Relaxed surfaces of AuBi9Nb4W4O36 (Pm)

Miller indices refer to the conventional cell with roughly a = 5.5 Å, b = 24.5 Å, c = 5.5 Å, beta = 90.1°. A slab's termination, or an adsorbate's site, needn't be the most stable one. Unless it was free, the lattice is the bulk crystal's, which may come from another functional.

A (010) slab with H2O added as an adsorbate (2 Au, 18 Bi, 2 H, 8 Nb, 73 O and 8 W atoms), relaxed in r2SCAN with the first 34 atoms held:
111
Lattice="7.7395 0 0 0.0341 7.7722 0 0 0 39.2604" pbc="T T F"
O 1.039 2.628 6.08
O 4.374 2.772 6.063
O 6.608 2.842 7.649
O 4.726 0.707 7.674
W 4.805 2.926 7.701
W 0.975 2.978 7.743
O 0.877 4.851 7.699
O 6.723 6.625 7.844
O 2.833 6.671 7.807
O 4.707 4.815 7.905
O 0.81 0.771 7.956
W 1.038 6.766 8.129
W 4.911 6.753 8.1
O 2.746 2.826 8.224
O 4.889 2.441 9.743
O 0.471 2.879 9.745
O 4.817 6.858 9.838
O 1.005 6.631 9.864
Bi 6.922 1.374 10.638
Bi 3.289 1.223 10.72
Bi 6.928 4.819 10.894
Bi 2.962 4.964 10.931
O 2.974 2.957 12.043
O 4.888 1.013 12.137
O 0.964 1.062 12.086
O 6.776 2.997 12.109
O 1.064 4.838 12.079
O 4.855 4.855 12.07
O 6.863 6.689 12.105
O 2.953 6.794 12.064
Bi 1.045 6.996 13.235
Bi 5.087 6.915 13.324
Bi 1.234 2.87 13.41
Bi 4.941 3.114 13.431
O 6.732 0.481 14.408
O 2.588 1.184 14.41
O 2.958 4.282 14.438
O 6.362 4.882 14.424
O 6.214 2.717 16.031
O 2.392 6.62 15.959
Nb 2.76 0.884 16.243
Nb 6.641 0.908 16.215
Nb 2.787 4.817 16.222
O 4.639 0.338 16.275
O 0.789 4.23 16.257
Nb 6.634 4.754 16.255
O 0.763 1.135 16.558
O 4.636 5.028 16.615
O 6.867 6.583 16.689
O 2.977 2.696 16.751
O 2.864 0.347 18.378
O 6.257 0.924 18.387
Au 4.728 2.884 18.402
Bi 0.961 3.105 18.369
O 6.756 4.232 18.38
O 2.399 4.819 18.379
Au 0.873 6.774 18.364
Bi 4.839 6.996 18.382
O 6.871 6.579 20.018
O 2.985 2.701 20.058
O 0.753 1.145 20.163
O 4.651 5.025 20.208
O 4.641 0.345 20.497
Nb 2.75 0.878 20.512
Nb 6.639 0.929 20.538
O 0.791 4.225 20.485
Nb 2.789 4.802 20.54
Nb 6.651 4.77 20.516
O 2.373 6.609 20.743
O 6.246 2.732 20.798
O 6.793 0.392 22.323
O 2.502 1.034 22.342
O 2.887 4.352 22.349
O 6.478 5.048 22.353
Bi 1.236 3.003 23.424
Bi 5.116 6.76 23.353
Bi 1.08 6.985 23.357
Bi 4.916 3.127 23.52
O 1.056 4.883 24.637
O 4.927 0.916 24.666
O 0.957 0.98 24.661
O 3.002 2.823 24.664
O 6.785 2.927 24.743
O 4.879 4.952 24.7
O 6.878 6.813 24.709
O 2.925 6.87 24.666
Bi 6.808 1.067 25.839
Bi 3.063 0.957 25.881
Bi 7.148 5.046 26.011
Bi 3.032 5.248 26.129
O 0.946 2.965 26.889
O 4.836 2.343 27.019
O 1.062 6.274 27.035
O 4.331 6.835 27.072
O 4.717 4.585 28.428
O 6.641 6.712 28.482
W 1.041 2.83 28.63
W 4.913 2.834 28.721
O 0.825 0.891 28.826
O 2.84 2.667 28.882
O 6.726 2.746 28.931
W 0.962 6.781 29.038
W 4.874 6.841 28.963
O 0.913 4.55 29.09
O 2.757 6.715 29.15
O 4.783 0.861 29.333
O 4.924 6.045 30.52
O 0.472 6.618 30.666
O 4.724 3.515 30.813
H 4.804 4.538 30.826
H 5.228 3.147 31.545

A (010) slab with H2O added as an adsorbate (2 Au, 18 Bi, 2 H, 8 Nb, 73 O and 8 W atoms), relaxed in r2SCAN with the first 34 atoms held:
111
Lattice="7.7395 0 0 0.0341 7.7722 0 0 0 39.2604" pbc="T T F"
O 1.039 2.628 6.08
O 4.374 2.772 6.063
O 6.608 2.842 7.649
O 4.726 0.707 7.674
W 4.805 2.926 7.701
W 0.975 2.978 7.743
O 0.877 4.851 7.699
O 6.723 6.625 7.844
O 2.833 6.671 7.807
O 4.707 4.815 7.905
O 0.81 0.771 7.956
W 1.038 6.766 8.129
W 4.911 6.753 8.1
O 2.746 2.826 8.224
O 4.889 2.441 9.743
O 0.471 2.879 9.745
O 4.817 6.858 9.838
O 1.005 6.631 9.864
Bi 6.922 1.374 10.638
Bi 3.289 1.223 10.72
Bi 6.928 4.819 10.894
Bi 2.962 4.964 10.931
O 2.974 2.957 12.043
O 4.888 1.013 12.137
O 0.964 1.062 12.086
O 6.776 2.997 12.109
O 1.064 4.838 12.079
O 4.855 4.855 12.07
O 6.863 6.689 12.105
O 2.953 6.794 12.064
Bi 1.045 6.996 13.235
Bi 5.087 6.915 13.324
Bi 1.234 2.87 13.41
Bi 4.941 3.114 13.431
O 6.728 0.483 14.407
O 2.599 1.191 14.405
O 2.954 4.288 14.436
O 6.364 4.884 14.414
O 6.21 2.723 16.025
O 2.392 6.629 15.956
Nb 2.761 0.894 16.237
Nb 6.64 0.913 16.215
O 0.785 4.235 16.246
Nb 2.784 4.825 16.22
Nb 6.634 4.76 16.246
O 4.636 0.341 16.275
O 0.764 1.142 16.548
O 4.634 5.043 16.604
O 2.982 2.703 16.746
O 6.869 6.589 16.681
O 2.866 0.353 18.385
O 6.253 0.92 18.374
Au 4.721 2.881 18.389
Bi 0.944 3.114 18.373
O 6.749 4.242 18.37
O 2.391 4.822 18.369
Au 0.863 6.753 18.353
Bi 4.839 6.991 18.381
O 6.856 6.582 20.031
O 0.747 1.138 20.123
O 2.972 2.699 20.064
O 4.64 5.019 20.183
O 4.635 0.356 20.502
Nb 2.734 0.873 20.484
Nb 6.63 0.924 20.535
O 0.781 4.226 20.479
Nb 2.779 4.798 20.545
Nb 6.634 4.767 20.517
O 2.363 6.607 20.739
O 6.236 2.732 20.769
O 6.82 0.427 22.322
O 2.443 1.01 22.33
O 2.897 4.354 22.344
O 6.444 5.016 22.349
Bi 1.087 7.061 23.33
Bi 1.19 2.99 23.439
Bi 5.086 6.768 23.385
Bi 4.901 3.134 23.484
O 4.907 0.937 24.67
O 0.934 1.011 24.653
O 2.985 2.843 24.679
O 6.767 2.941 24.704
O 1.065 4.867 24.657
O 4.831 4.943 24.66
O 6.849 6.821 24.717
O 2.931 6.88 24.651
Bi 3.086 1 25.925
Bi 6.776 1.111 25.852
Bi 7.133 5.078 26.025
Bi 2.941 5.183 26.021
O 0.915 2.961 26.826
O 1.043 6.277 26.985
O 4.419 6.811 27.04
O 4.779 2.3 27.079
O 4.708 4.615 28.525
O 6.668 6.585 28.505
W 1.029 2.822 28.574
O 0.797 0.853 28.761
O 2.8 2.6 28.78
W 4.931 2.873 28.807
W 4.894 6.796 28.848
O 6.75 2.772 28.887
O 0.951 4.548 29.028
W 0.994 6.761 29.008
O 2.792 6.686 29.063
O 4.844 0.759 29.206
O 4.895 6.159 30.617
O 4.616 2.943 30.691
O 0.557 6.613 30.652
H 4.638 5.28 30.921
H 4.349 2.18 31.211

A (010) slab with H2O added as an adsorbate (2 Au, 18 Bi, 2 H, 8 Nb, 73 O and 8 W atoms), relaxed in r2SCAN with the first 34 atoms held:
111
Lattice="7.7395 0 0 0.0341 7.7722 0 0 0 39.2604" pbc="T T F"
O 1.039 2.628 6.08
O 4.374 2.772 6.063
O 6.608 2.842 7.649
O 4.726 0.707 7.674
W 4.805 2.926 7.701
W 0.975 2.978 7.743
O 0.877 4.851 7.699
O 6.723 6.625 7.844
O 2.833 6.671 7.807
O 4.707 4.815 7.905
O 0.81 0.771 7.956
W 1.038 6.766 8.129
W 4.911 6.753 8.1
O 2.746 2.826 8.224
O 4.889 2.441 9.743
O 0.471 2.879 9.745
O 4.817 6.858 9.838
O 1.005 6.631 9.864
Bi 6.922 1.374 10.638
Bi 3.289 1.223 10.72
Bi 6.928 4.819 10.894
Bi 2.962 4.964 10.931
O 2.974 2.957 12.043
O 4.888 1.013 12.137
O 0.964 1.062 12.086
O 6.776 2.997 12.109
O 1.064 4.838 12.079
O 4.855 4.855 12.07
O 6.863 6.689 12.105
O 2.953 6.794 12.064
Bi 1.045 6.996 13.235
Bi 5.087 6.915 13.324
Bi 1.234 2.87 13.41
Bi 4.941 3.114 13.431
O 6.724 0.498 14.402
O 2.592 1.188 14.407
O 2.956 4.292 14.434
O 6.363 4.886 14.42
O 6.209 2.728 16.031
O 2.39 6.629 15.955
Nb 2.758 0.895 16.242
Nb 6.636 0.92 16.209
Nb 2.785 4.826 16.218
O 4.638 0.348 16.277
O 0.787 4.243 16.255
Nb 6.632 4.768 16.253
O 0.759 1.147 16.548
O 4.635 5.041 16.609
O 2.973 2.705 16.743
O 6.865 6.597 16.681
O 2.858 0.352 18.374
O 6.254 0.938 18.386
Au 4.726 2.893 18.407
Bi 0.958 3.114 18.369
O 6.752 4.246 18.372
O 2.401 4.824 18.375
Au 0.873 6.788 18.363
Bi 4.837 7.005 18.382
O 2.982 2.705 20.044
O 6.873 6.594 19.998
O 0.751 1.156 20.164
O 4.651 5.036 20.211
O 4.639 0.352 20.494
Nb 2.745 0.88 20.513
Nb 6.633 0.945 20.53
O 0.787 4.23 20.474
Nb 2.787 4.806 20.534
Nb 6.652 4.785 20.51
O 2.37 6.613 20.747
O 6.247 2.749 20.801
O 6.779 0.404 22.316
O 2.509 1.049 22.338
O 2.865 4.341 22.336
O 6.498 5.099 22.341
Bi 5.123 6.76 23.331
Bi 1.209 2.989 23.395
Bi 1.046 6.952 23.358
Bi 4.877 3.08 23.509
O 1.014 4.882 24.589
O 4.839 4.93 24.642
O 4.905 0.941 24.677
O 0.964 0.962 24.698
O 2.961 2.8 24.652
O 6.797 2.904 24.689
O 6.861 6.836 24.7
O 2.89 6.864 24.653
Bi 6.817 1.071 25.836
Bi 3.034 0.912 25.869
Bi 7.126 5.005 25.999
Bi 3.053 5.21 26.081
O 4.867 2.763 26.857
O 1.011 6.199 27.028
O 4.325 6.742 26.988
O 0.793 3.171 27.061
O 0.906 0.891 28.386
O 6.623 6.711 28.495
W 4.861 2.881 28.596
W 1.003 2.954 28.802
O 4.704 4.667 28.772
O 2.829 2.793 28.897
W 0.971 6.912 28.919
O 4.689 0.954 28.984
O 6.632 2.769 28.978
W 4.859 6.847 28.967
O 2.748 6.707 29.08
O 0.846 4.635 29.325
O 4.915 6.53 30.645
O 0.498 7.223 30.578
H 0.646 1.035 30.805
O 0.805 2.039 30.781
H 0.199 2.452 31.406

A (010) slab with H2O added as an adsorbate (2 Au, 18 Bi, 2 H, 8 Nb, 73 O and 8 W atoms), relaxed in r2SCAN with the first 34 atoms held:
111
Lattice="7.7395 0 0 0.0341 7.7722 0 0 0 39.2604" pbc="T T F"
O 1.039 2.628 6.08
O 4.374 2.772 6.063
O 6.608 2.842 7.649
O 4.726 0.707 7.674
W 4.805 2.926 7.701
W 0.975 2.978 7.743
O 0.877 4.851 7.699
O 6.723 6.625 7.844
O 2.833 6.671 7.807
O 4.707 4.815 7.905
O 0.81 0.771 7.956
W 1.038 6.766 8.129
W 4.911 6.753 8.1
O 2.746 2.826 8.224
O 4.889 2.441 9.743
O 0.471 2.879 9.745
O 4.817 6.858 9.838
O 1.005 6.631 9.864
Bi 6.922 1.374 10.638
Bi 3.289 1.223 10.72
Bi 6.928 4.819 10.894
Bi 2.962 4.964 10.931
O 2.974 2.957 12.043
O 4.888 1.013 12.137
O 0.964 1.062 12.086
O 6.776 2.997 12.109
O 1.064 4.838 12.079
O 4.855 4.855 12.07
O 6.863 6.689 12.105
O 2.953 6.794 12.064
Bi 1.045 6.996 13.235
Bi 5.087 6.915 13.324
Bi 1.234 2.87 13.41
Bi 4.941 3.114 13.431
O 6.726 0.487 14.407
O 2.599 1.194 14.409
O 2.956 4.288 14.436
O 6.364 4.885 14.416
O 6.216 2.724 16.025
O 2.395 6.631 15.957
Nb 2.763 0.894 16.239
Nb 6.642 0.916 16.215
O 0.79 4.237 16.246
Nb 2.788 4.826 16.22
Nb 6.638 4.762 16.248
O 4.639 0.341 16.278
O 0.766 1.141 16.553
O 4.638 5.044 16.604
O 6.871 6.591 16.681
O 2.985 2.703 16.75
O 2.871 0.354 18.391
O 6.257 0.923 18.376
Au 4.727 2.894 18.389
Bi 0.952 3.118 18.372
O 6.753 4.244 18.368
O 2.398 4.827 18.368
Au 0.87 6.757 18.354
Bi 4.846 6.994 18.379
O 6.864 6.587 20.028
O 0.755 1.15 20.125
O 2.983 2.707 20.065
O 4.647 5.029 20.189
O 4.642 0.36 20.507
Nb 2.754 0.881 20.486
Nb 6.646 0.932 20.531
O 0.789 4.233 20.478
Nb 2.785 4.808 20.547
Nb 6.641 4.773 20.519
O 2.367 6.616 20.746
O 6.243 2.739 20.77
O 6.834 0.431 22.318
O 2.453 1.021 22.332
O 2.902 4.359 22.344
O 6.457 5.021 22.351
Bi 1.097 7.067 23.325
Bi 1.205 2.997 23.432
Bi 5.095 6.777 23.381
Bi 4.916 3.141 23.483
O 2.945 6.887 24.646
O 4.919 0.943 24.667
O 0.944 1.017 24.654
O 2.999 2.85 24.675
O 6.775 2.948 24.71
O 1.075 4.873 24.651
O 4.846 4.952 24.66
O 6.86 6.83 24.715
Bi 6.788 1.113 25.85
Bi 3.094 1.008 25.918
Bi 7.146 5.084 26.018
Bi 2.957 5.194 26.018
O 0.949 2.972 26.824
O 1.058 6.287 26.977
O 4.434 6.823 27.038
O 4.781 2.303 27.077
O 4.765 4.623 28.496
O 6.689 6.623 28.505
W 1.048 2.833 28.573
O 0.846 0.863 28.756
O 2.821 2.643 28.799
W 4.953 2.882 28.801
W 4.909 6.808 28.847
O 6.772 2.754 28.879
O 0.942 4.56 29.027
W 1.013 6.768 29.003
O 2.811 6.67 29.056
O 4.839 0.769 29.212
O 4.911 6.149 30.606
O 0.582 6.635 30.649
O 4.653 2.989 30.685
H 4.644 5.27 30.903
H 4.302 2.276 31.224

A (010) slab with NH3 added as an adsorbate (2 Au, 18 Bi, 3 H, 1 N, 8 Nb, 72 O and 8 W atoms), relaxed in r2SCAN with the first 34 atoms held:
112
Lattice="7.7395 0 0 0.0341 7.7722 0 0 0 39.2604" pbc="T T F"
O 1.039 2.628 6.08
O 4.374 2.772 6.063
O 6.608 2.842 7.649
O 4.726 0.707 7.674
W 4.805 2.926 7.701
W 0.975 2.978 7.743
O 0.877 4.851 7.699
O 6.723 6.625 7.844
O 2.833 6.671 7.807
O 4.707 4.815 7.905
O 0.81 0.771 7.956
W 1.038 6.766 8.129
W 4.911 6.753 8.1
O 2.746 2.826 8.224
O 4.889 2.441 9.743
O 0.471 2.879 9.745
O 4.817 6.858 9.838
O 1.005 6.631 9.864
Bi 6.922 1.374 10.638
Bi 3.289 1.223 10.72
Bi 6.928 4.819 10.894
Bi 2.962 4.964 10.931
O 2.974 2.957 12.043
O 4.888 1.013 12.137
O 0.964 1.062 12.086
O 6.776 2.997 12.109
O 1.064 4.838 12.079
O 4.855 4.855 12.07
O 6.863 6.689 12.105
O 2.953 6.794 12.064
Bi 1.045 6.996 13.235
Bi 5.087 6.915 13.324
Bi 1.234 2.87 13.41
Bi 4.941 3.114 13.431
O 6.728 0.489 14.405
O 2.598 1.194 14.408
O 2.956 4.291 14.436
O 6.364 4.888 14.416
O 6.215 2.727 16.023
O 2.394 6.633 15.956
Nb 2.764 0.896 16.239
Nb 6.643 0.919 16.213
O 0.79 4.241 16.245
Nb 2.787 4.829 16.219
Nb 6.638 4.764 16.247
O 4.639 0.345 16.274
O 0.766 1.146 16.551
O 4.638 5.046 16.605
O 2.984 2.706 16.748
O 6.871 6.594 16.681
O 2.869 0.358 18.387
O 6.257 0.928 18.374
Au 4.727 2.894 18.387
Bi 0.953 3.12 18.372
O 6.755 4.246 18.367
O 2.399 4.829 18.368
Au 0.871 6.763 18.354
Bi 4.848 6.995 18.379
O 6.864 6.591 20.021
O 0.753 1.154 20.128
O 2.982 2.71 20.064
O 4.648 5.032 20.183
O 4.641 0.362 20.503
Nb 2.753 0.884 20.485
Nb 6.644 0.937 20.529
O 0.79 4.236 20.478
Nb 2.788 4.811 20.545
Nb 6.644 4.777 20.517
O 2.366 6.618 20.742
O 6.241 2.744 20.77
O 6.824 0.429 22.314
O 2.457 1.022 22.331
O 2.908 4.368 22.344
O 6.455 5.032 22.348
Bi 1.107 7.073 23.321
Bi 1.208 3.011 23.44
Bi 5.102 6.781 23.373
Bi 4.914 3.145 23.491
O 0.935 1.023 24.645
O 2.947 6.894 24.637
O 4.922 0.953 24.663
O 3.001 2.86 24.679
O 6.779 2.959 24.72
O 1.076 4.883 24.658
O 4.853 4.961 24.667
O 6.861 6.837 24.717
Bi 6.793 1.11 25.84
Bi 3.104 1.002 25.926
Bi 7.148 5.098 26.022
Bi 2.979 5.209 26.023
O 0.961 2.974 26.868
O 1.06 6.302 26.991
O 4.415 6.874 27.019
O 4.756 2.274 27.088
O 4.791 4.642 28.336
O 6.693 6.659 28.483
W 1.064 2.851 28.612
O 0.85 0.899 28.791
W 4.962 2.921 28.789
W 4.907 6.818 28.836
O 2.837 2.704 28.882
O 6.753 2.78 28.984
O 0.919 4.577 29.05
W 1.001 6.788 29.005
O 2.798 6.685 29.054
O 4.834 0.767 29.236
O 4.908 6.047 30.535
H 4.731 5.096 30.731
O 0.564 6.639 30.651
N 4.633 3.181 30.758
H 3.747 2.937 31.179
H 5.378 2.902 31.383

A (010) slab with NH3 added as an adsorbate (2 Au, 18 Bi, 3 H, 1 N, 8 Nb, 72 O and 8 W atoms), relaxed in r2SCAN with the first 34 atoms held:
112
Lattice="7.7395 0 0 0.0341 7.7722 0 0 0 39.2604" pbc="T T F"
O 1.039 2.628 6.08
O 4.374 2.772 6.063
O 6.608 2.842 7.649
O 4.726 0.707 7.674
W 4.805 2.926 7.701
W 0.975 2.978 7.743
O 0.877 4.851 7.699
O 6.723 6.625 7.844
O 2.833 6.671 7.807
O 4.707 4.815 7.905
O 0.81 0.771 7.956
W 1.038 6.766 8.129
W 4.911 6.753 8.1
O 2.746 2.826 8.224
O 4.889 2.441 9.743
O 0.471 2.879 9.745
O 4.817 6.858 9.838
O 1.005 6.631 9.864
Bi 6.922 1.374 10.638
Bi 3.289 1.223 10.72
Bi 6.928 4.819 10.894
Bi 2.962 4.964 10.931
O 2.974 2.957 12.043
O 4.888 1.013 12.137
O 0.964 1.062 12.086
O 6.776 2.997 12.109
O 1.064 4.838 12.079
O 4.855 4.855 12.07
O 6.863 6.689 12.105
O 2.953 6.794 12.064
Bi 1.045 6.996 13.235
Bi 5.087 6.915 13.324
Bi 1.234 2.87 13.41
Bi 4.941 3.114 13.431
O 6.726 0.491 14.405
O 2.595 1.189 14.408
O 2.956 4.289 14.435
O 6.364 4.884 14.419
O 6.214 2.724 16.028
O 2.394 6.628 15.957
Nb 2.762 0.893 16.241
Nb 6.64 0.916 16.212
Nb 2.787 4.825 16.219
O 4.639 0.343 16.276
O 0.789 4.237 16.25
Nb 6.636 4.763 16.251
O 0.764 1.143 16.55
O 4.638 5.04 16.607
O 2.982 2.702 16.745
O 6.871 6.592 16.682
O 2.865 0.354 18.381
O 6.255 0.929 18.382
Au 4.727 2.891 18.397
Bi 0.955 3.115 18.37
O 6.755 4.241 18.371
O 2.4 4.822 18.37
Au 0.871 6.773 18.356
Bi 4.841 6.998 18.383
O 6.869 6.586 20.014
O 0.752 1.151 20.145
O 2.985 2.706 20.061
O 4.651 5.03 20.199
O 4.641 0.352 20.499
Nb 2.75 0.881 20.5
Nb 6.641 0.936 20.531
O 0.79 4.229 20.477
Nb 2.789 4.806 20.539
Nb 6.65 4.776 20.516
O 2.367 6.613 20.735
O 6.246 2.74 20.787
O 6.803 0.403 22.316
O 2.48 1.017 22.334
O 2.888 4.362 22.344
O 6.477 5.053 22.348
Bi 5.112 6.769 23.347
Bi 1.09 7.019 23.331
Bi 1.219 3.022 23.431
Bi 4.907 3.131 23.512
O 1.053 4.893 24.635
O 2.928 6.883 24.645
O 4.923 0.933 24.653
O 0.947 0.991 24.66
O 2.995 2.825 24.654
O 6.783 2.936 24.728
O 4.864 4.958 24.686
O 6.865 6.829 24.706
Bi 6.799 1.078 25.828
Bi 3.068 0.96 25.88
Bi 7.155 5.081 26.01
Bi 3.044 5.262 26.107
O 0.968 2.983 26.882
O 4.79 2.417 26.99
O 1.05 6.307 27.023
O 4.339 6.835 27.036
O 4.737 4.632 28.507
O 6.649 6.732 28.487
W 1.047 2.858 28.621
W 4.924 2.869 28.706
O 0.831 0.924 28.829
O 2.837 2.715 28.919
O 6.726 2.775 28.935
W 0.96 6.808 29.027
W 4.879 6.861 28.963
O 0.893 4.577 29.082
O 2.754 6.729 29.115
O 4.773 0.896 29.254
O 4.913 6.194 30.561
O 0.498 6.646 30.667
N 4.726 3.289 30.937
H 4.797 4.313 31.04
H 3.834 2.992 31.314
H 5.454 2.851 31.49

A (010) slab with NH3 added as an adsorbate (2 Au, 18 Bi, 3 H, 1 N, 8 Nb, 72 O and 8 W atoms), relaxed in r2SCAN with the first 34 atoms held:
112
Lattice="7.7395 0 0 0.0341 7.7722 0 0 0 39.2604" pbc="T T F"
O 1.039 2.628 6.08
O 4.374 2.772 6.063
O 6.608 2.842 7.649
O 4.726 0.707 7.674
W 4.805 2.926 7.701
W 0.975 2.978 7.743
O 0.877 4.851 7.699
O 6.723 6.625 7.844
O 2.833 6.671 7.807
O 4.707 4.815 7.905
O 0.81 0.771 7.956
W 1.038 6.766 8.129
W 4.911 6.753 8.1
O 2.746 2.826 8.224
O 4.889 2.441 9.743
O 0.471 2.879 9.745
O 4.817 6.858 9.838
O 1.005 6.631 9.864
Bi 6.922 1.374 10.638
Bi 3.289 1.223 10.72
Bi 6.928 4.819 10.894
Bi 2.962 4.964 10.931
O 2.974 2.957 12.043
O 4.888 1.013 12.137
O 0.964 1.062 12.086
O 6.776 2.997 12.109
O 1.064 4.838 12.079
O 4.855 4.855 12.07
O 6.863 6.689 12.105
O 2.953 6.794 12.064
Bi 1.045 6.996 13.235
Bi 5.087 6.915 13.324
Bi 1.234 2.87 13.41
Bi 4.941 3.114 13.431
O 6.724 0.497 14.403
O 2.593 1.19 14.407
O 2.956 4.292 14.434
O 6.363 4.887 14.42
O 6.211 2.728 16.031
O 2.392 6.63 15.955
Nb 2.76 0.895 16.242
Nb 6.638 0.92 16.21
Nb 2.785 4.827 16.218
O 4.639 0.347 16.277
O 0.788 4.242 16.255
Nb 6.633 4.768 16.253
O 0.761 1.147 16.548
O 4.635 5.042 16.609
O 2.976 2.706 16.744
O 6.867 6.596 16.682
O 2.86 0.354 18.374
O 6.255 0.937 18.385
Au 4.726 2.894 18.404
Bi 0.956 3.115 18.369
O 6.751 4.245 18.373
O 2.4 4.824 18.375
Au 0.872 6.786 18.357
Bi 4.838 7.006 18.382
O 2.982 2.707 20.048
O 6.872 6.592 20.003
O 0.75 1.157 20.158
O 4.65 5.036 20.212
O 4.639 0.353 20.496
Nb 2.745 0.882 20.511
Nb 6.635 0.943 20.531
O 0.786 4.23 20.474
Nb 2.787 4.807 20.533
Nb 6.651 4.785 20.511
O 2.366 6.615 20.741
O 6.246 2.747 20.801
O 6.788 0.404 22.317
O 2.501 1.042 22.336
O 2.861 4.349 22.338
O 6.494 5.091 22.343
Bi 5.124 6.759 23.34
Bi 1.212 2.997 23.395
Bi 1.049 6.96 23.35
Bi 4.885 3.087 23.51
O 1.023 4.883 24.594
O 4.838 4.934 24.647
O 4.906 0.942 24.682
O 0.968 0.964 24.692
O 2.964 2.801 24.652
O 6.796 2.904 24.681
O 6.865 6.835 24.702
O 2.896 6.868 24.653
Bi 6.825 1.08 25.835
Bi 3.03 0.918 25.862
Bi 7.144 5.019 26.008
Bi 3.047 5.219 26.085
O 4.879 2.76 26.868
O 0.776 3.097 27.027
O 1.02 6.227 27.018
O 4.318 6.746 27.002
O 0.867 0.899 28.503
O 6.611 6.715 28.489
W 4.87 2.885 28.604
W 1.01 2.944 28.782
O 4.688 4.666 28.781
O 2.829 2.78 28.929
O 4.695 0.965 29.011
O 6.636 2.786 29.007
W 0.961 6.886 28.953
W 4.851 6.857 28.972
O 2.748 6.729 29.098
O 0.865 4.649 29.237
O 4.916 6.523 30.649
O 0.479 7.019 30.612
N 0.762 2.227 30.93
H 0.551 1.22 30.96
H 7.742 2.722 31.383
H 1.599 2.376 31.485

A (010) slab (2 Au, 18 Bi, 8 Nb, 72 O and 8 W atoms), relaxed in r2SCAN with the first 34 atoms held:
108
Lattice="7.7395 0 0 0.0341 7.7722 0 0 0 39.2604" pbc="T T F"
O 1.039 2.628 6.08
O 4.374 2.772 6.063
O 6.608 2.842 7.649
O 4.726 0.707 7.674
W 4.805 2.926 7.701
W 0.975 2.978 7.743
O 0.877 4.851 7.699
O 6.723 6.625 7.844
O 2.833 6.671 7.807
O 4.707 4.815 7.905
O 0.81 0.771 7.956
W 1.038 6.766 8.129
W 4.911 6.753 8.1
O 2.746 2.826 8.224
O 4.889 2.441 9.743
O 0.471 2.879 9.745
O 4.817 6.858 9.838
O 1.005 6.631 9.864
Bi 6.922 1.374 10.638
Bi 3.289 1.223 10.72
Bi 6.928 4.819 10.894
Bi 2.962 4.964 10.931
O 2.974 2.957 12.043
O 4.888 1.013 12.137
O 0.964 1.062 12.086
O 6.776 2.997 12.109
O 1.064 4.838 12.079
O 4.855 4.855 12.07
O 6.863 6.689 12.105
O 2.953 6.794 12.064
Bi 1.045 6.996 13.235
Bi 5.087 6.915 13.324
Bi 1.234 2.87 13.41
Bi 4.941 3.114 13.431
O 6.725 0.491 14.405
O 2.595 1.189 14.407
O 2.956 4.288 14.436
O 6.365 4.887 14.418
O 6.213 2.726 16.025
O 2.393 6.628 15.957
Nb 2.759 0.892 16.24
Nb 6.638 0.918 16.212
O 0.788 4.238 16.25
Nb 2.787 4.824 16.221
Nb 6.636 4.764 16.25
O 4.639 0.342 16.277
O 0.763 1.143 16.549
O 4.638 5.041 16.607
O 2.982 2.701 16.745
O 6.869 6.593 16.684
O 2.865 0.355 18.383
O 6.253 0.932 18.381
Au 4.724 2.89 18.397
Bi 0.952 3.114 18.371
O 6.752 4.242 18.37
O 2.401 4.817 18.368
Au 0.871 6.773 18.351
Bi 4.842 6.999 18.381
O 6.867 6.588 20.008
O 0.751 1.154 20.141
O 2.983 2.706 20.072
O 4.65 5.029 20.202
O 4.641 0.353 20.502
Nb 2.749 0.877 20.498
Nb 6.641 0.936 20.532
O 0.787 4.228 20.474
Nb 2.786 4.802 20.541
Nb 6.647 4.778 20.513
O 2.359 6.61 20.724
O 6.246 2.741 20.792
O 6.814 0.402 22.316
O 2.472 0.992 22.333
O 2.875 4.377 22.347
O 6.483 5.07 22.344
Bi 5.117 6.754 23.348
Bi 1.091 7.005 23.312
Bi 1.197 3.028 23.429
Bi 4.897 3.108 23.515
O 2.976 2.799 24.645
O 1.038 4.896 24.617
O 2.927 6.882 24.638
O 4.917 0.949 24.671
O 0.968 0.966 24.679
O 6.806 2.906 24.685
O 4.849 4.944 24.665
O 6.86 6.84 24.709
Bi 6.816 1.075 25.819
Bi 3.041 0.93 25.856
Bi 7.178 5.11 26.032
Bi 3.068 5.259 26.112
O 4.856 2.743 26.89
O 0.932 2.966 26.911
O 1.036 6.333 27.006
O 4.359 6.763 27.004
O 6.634 6.71 28.525
W 4.891 2.881 28.623
W 1.025 2.866 28.65
O 0.815 0.93 28.849
O 4.692 4.657 28.796
O 2.836 2.734 28.909
O 6.686 2.791 28.945
W 0.953 6.813 29.049
W 4.863 6.864 29.008
O 4.736 0.964 29.056
O 0.88 4.595 29.071
O 2.756 6.735 29.101
O 4.929 6.513 30.671
O 0.523 6.653 30.687
